Relaxed structures: Cmcm ZrSi(010) on Fm-3m Cu(110)

2 cells of ZrSi(010) on 3 of Cu(110), with [001] along [001]; the film is strained by +0.6% and −4.8% in the plane and +0.7% along its normal. The learned potential PET-MAD placed the film on the substrate, for up to three pairs of terminations. DFT then relaxed up to 6 Å on each side of the interface, with the rest of the substrate held and the rest of the film rigid, and the same atoms of each slab alone.

The interface (30 Cu, 12 Si and 12 Zr atoms), relaxed in r2SCAN+rVV10:
54
Lattice="0 3.5694 0 -7.5718 0 0 0 0 40.32" pbc="T T F"
Cu -6.306 1.783 7.1
Cu -3.782 1.783 7.1
Cu -1.258 1.783 7.1
Cu -7.568 3.568 8.236
Cu -5.044 3.568 8.236
Cu -2.52 3.568 8.236
Cu -6.305 1.785 9.533
Cu -3.781 1.785 9.533
Cu -1.257 1.785 9.533
Cu -7.57 0 10.768
Cu -5.046 0 10.768
Cu -2.523 0 10.768
Cu -6.31 1.785 12.006
Cu -3.786 1.785 12.006
Cu -1.262 1.785 12.006
Cu -7.566 0 13.261
Cu -5.049 0.001 13.283
Cu -2.531 0 13.26
Cu -6.296 1.786 14.546
Cu -3.802 1.786 14.545
Cu -1.263 1.786 14.492
Cu -7.549 0.002 15.735
Cu -2.55 0.002 15.732
Cu -5.05 0.002 15.846
Cu -1.263 1.786 16.936
Cu -6.314 1.787 17.145
Cu -3.784 1.787 17.139
Cu -2.436 0.002 18.169
Cu -0.093 0.002 18.173
Cu -5.046 0.004 18.361
Si -1.255 1.79 19.646
Si -5.041 1.79 19.866
Zr -6.906 0.006 20.676
Zr -3.176 0.006 20.676
Zr -1.255 1.791 22.604
Zr -5.041 1.791 22.682
Si -6.947 0.007 23.378
Si -3.135 0.007 23.378
Si -6.934 1.791 24.95
Si -3.148 1.791 24.95
Zr -5.04 0.007 25.625
Zr -1.255 0.007 25.625
Zr -6.934 1.792 27.703
Zr -3.148 1.792 27.703
Si -5.041 0.006 28.378
Si -1.255 0.006 28.378
Si -5.041 1.794 29.96
Si -1.255 1.794 29.96
Zr -6.933 0.007 30.576
Zr -3.147 0.007 30.576
Zr -5.043 1.789 32.75
Zr -1.257 1.789 32.75
Si -6.935 0.005 33.3
Si -3.149 0.005 33.3

The strained slab of Cmcm ZrSi(010) alone (12 Si and 12 Zr atoms), relaxed in r2SCAN+rVV10:
24
Lattice="0 3.5694 0 -7.5718 0 0 0 0 26.88" pbc="T T F"
Si -5.042 1.794 6.766
Si -1.257 1.794 6.765
Zr -6.935 0.009 7.324
Zr -3.149 0.009 7.324
Zr -5.042 1.795 9.504
Zr -1.256 1.795 9.504
Si -6.934 0.011 10.117
Si -3.148 0.011 10.117
Si -6.935 1.796 11.726
Si -3.149 1.796 11.726
Zr -5.041 0.011 12.401
Zr -1.255 0.011 12.401
Zr -6.935 1.796 14.479
Zr -3.149 1.796 14.479
Si -5.041 0.011 15.154
Si -1.255 0.011 15.154
Si -5.041 1.798 16.735
Si -1.256 1.798 16.735
Zr -6.933 0.012 17.352
Zr -3.147 0.012 17.352
Zr -5.043 1.794 19.526
Zr -1.257 1.794 19.526
Si -6.936 0.009 20.076
Si -3.15 0.009 20.076
